Relaxed surfaces of AgTi7Ga2 (P4/mmm)

Miller indices refer to the conventional cell with roughly a = 4.0 Å, c = 19.9 Å. A slab's termination, or an adsorbate's site, needn't be the most stable one. Unless it was free, the lattice is the bulk crystal's, which may come from another functional.

A (001) slab (2 Ag, 4 Ga and 14 Ti atoms), relaxed in PBEsol with the first 8 atoms held:
20
Lattice="3.9599 0 0 0 3.9599 0 0 0 32.6748" pbc="T T F"
Ti 1.98 0 13.431
Ti 0 1.98 13.431
Ga 0 0 15.407
Ti 1.98 1.98 15.405
Ti 1.98 0 17.399
Ti 0 1.98 17.399
Ga 0 0 19.392
Ti 1.98 1.98 19.393
Ag 0 0 7.43
Ag 1.98 1.98 7.421
Ti 1.98 0 9.486
Ti 0 1.98 9.486
Ga 0 0 11.4
Ti 1.98 1.98 11.421
Ti 1.98 0 21.37
Ti 0 1.98 21.37
Ga 0 0 23.398
Ti 1.98 1.98 23.403
Ti 1.98 0 25.295
Ti 0 1.98 25.295

A (115) slab (10 Ag, 20 Ga and 70 Ti atoms), relaxed in PBEsol:
100
Lattice="5.6002 0 0 2.8001 24.4944 0 0 0 24.0208" pbc="T T F"
Ga 5.6 6.696 7.335
Ga 2.8 1.823 7.352
Ga 2.8 11.611 7.364
Ti 5.6 11.559 7.445
Ti 4.195 13.976 7.419
Ti 7.006 13.976 7.419
Ag 5.6 16.547 7.418
Ag 2.8 16.552 7.395
Ga 2.8 21.432 7.369
Ti 5.6 1.774 7.494
Ti 1.437 4.276 7.486
Ti 4.163 4.276 7.486
Ti 2.8 6.659 7.482
Ti 1.357 9.142 7.478
Ti 4.243 9.142 7.478
Ti 4.215 19.077 7.521
Ti 6.985 19.077 7.521
Ti 5.6 21.384 7.513
Ti 4.162 23.894 7.519
Ti 7.039 23.894 7.519
Ti 4.212 12.361 9.644
Ti 6.989 12.361 9.644
Ti 2.8 0.2 9.711
Ga 5.6 0.215 9.721
Ti 1.385 2.66 9.7
Ti 4.216 2.66 9.7
Ga 2.8 5.085 9.696
Ti 5.6 5.068 9.689
Ti 1.417 7.522 9.676
Ti 4.183 7.522 9.676
Ti 2.8 9.96 9.698
Ga 5.6 9.979 9.708
Ag 2.8 14.887 9.705
Ag 5.6 14.885 9.71
Ti 2.8 19.815 9.739
Ga 5.6 19.829 9.735
Ti 4.219 22.285 9.73
Ti 6.981 22.285 9.73
Ti 4.204 17.455 9.763
Ti 6.996 17.455 9.763
Ti 1.4 1.044 12.01
Ti 4.2 1.044 12.01
Ti 2.8 3.479 12.001
Ga 5.6 3.478 11.997
Ti 1.402 5.904 11.983
Ti 4.198 5.904 11.983
Ti 5.6 8.349 12.001
Ga 2.8 8.374 11.996
Ti 1.397 10.755 11.98
Ti 4.203 10.755 11.98
Ag 2.8 13.291 12.01
Ag 5.6 13.291 12.01
Ti 4.203 15.827 12.041
Ti 6.998 15.827 12.041
Ga 2.8 18.208 12.025
Ti 5.6 18.233 12.02
Ti 4.198 20.678 12.038
Ti 7.003 20.678 12.038
Ti 2.8 23.103 12.02
Ga 5.6 23.105 12.024
Ga 2.8 1.873 14.3
Ti 5.6 1.888 14.31
Ti 1.381 4.297 14.291
Ti 4.219 4.297 14.291
Ti 2.8 6.767 14.281
Ga 5.6 6.753 14.286
Ti 1.396 9.127 14.258
Ti 4.204 9.127 14.258
Ag 2.8 11.695 14.316
Ag 5.6 11.697 14.311
Ti 2.8 16.622 14.323
Ga 5.6 16.603 14.312
Ti 4.183 19.06 14.345
Ti 7.017 19.06 14.345
Ga 2.8 21.497 14.325
Ti 5.6 21.514 14.332
Ti 4.216 23.922 14.321
Ti 6.985 23.922 14.321
Ti 4.212 14.221 14.377
Ti 6.989 14.221 14.377
Ti 2.8 0.314 16.527
Ti 1.438 2.688 16.502
Ti 4.162 2.688 16.502
Ti 5.6 5.198 16.508
Ti 1.385 7.505 16.5
Ti 4.215 7.505 16.5
Ti 4.243 17.441 16.542
Ti 6.957 17.441 16.542
Ti 2.8 19.923 16.539
Ti 4.163 22.307 16.535
Ti 7.038 22.307 16.535
Ag 2.8 10.03 16.626
Ag 5.6 10.035 16.603
Ti 4.195 12.606 16.602
Ti 7.006 12.606 16.602
Ti 5.6 15.023 16.576
Ga 5.6 0.265 16.668
Ga 2.8 5.15 16.652
Ga 2.8 14.971 16.657
Ga 5.6 19.886 16.686

A (100) slab (6 Ag, 12 Ga and 42 Ti atoms), relaxed in PBEsol with the first 20 atoms held:
60
Lattice="3.9599 0 0 0 20.0988 0 0 0 24.5998" pbc="T T F"
Ag 0 0 11.31
Ti 1.98 2.124 11.31
Ga 0 4.045 11.31
Ti 1.98 6.081 11.31
Ga 0 8.057 11.31
Ti 1.98 10.049 11.31
Ga 0 12.042 11.31
Ti 1.98 14.018 11.31
Ga 0 16.053 11.31
Ti 1.98 17.975 11.31
Ag 1.98 0 13.29
Ti 0 2.124 13.29
Ti 1.98 4.057 13.29
Ti 0 6.081 13.29
Ti 1.98 8.055 13.29
Ti 0 10.049 13.29
Ti 1.98 12.043 13.29
Ti 0 14.018 13.29
Ti 1.98 16.042 13.29
Ti 0 17.975 13.29
Ag 0 0 7.365
Ti 1.98 2.243 7.37
Ga 0 4.075 7.396
Ti 1.98 6.087 7.377
Ga 0 8.055 7.385
Ti 1.98 10.049 7.359
Ga 0 12.044 7.385
Ti 1.98 14.012 7.377
Ga 0 16.024 7.396
Ti 1.98 17.856 7.37
Ag 1.98 0 9.281
Ti 0 2.116 9.307
Ti 1.98 4.079 9.311
Ti 0 6.095 9.294
Ti 1.98 8.067 9.294
Ti 0 10.049 9.283
Ti 1.98 12.031 9.294
Ti 0 14.004 9.294
Ti 1.98 16.02 9.311
Ti 0 17.983 9.307
Ag 0 0 15.292
Ti 1.98 2.143 15.296
Ga 0 4.056 15.288
Ti 1.98 6.086 15.307
Ga 0 8.062 15.311
Ti 1.98 10.049 15.322
Ga 0 12.036 15.311
Ti 1.98 14.013 15.307
Ga 0 16.043 15.288
Ti 1.98 17.956 15.296
Ag 1.98 0 17.242
Ti 0 2.142 17.214
Ti 1.98 4.116 17.155
Ti 0 6.067 17.179
Ti 1.98 8.055 17.204
Ti 0 10.049 17.196
Ti 1.98 12.044 17.204
Ti 0 14.032 17.179
Ti 1.98 15.983 17.155
Ti 0 17.957 17.214
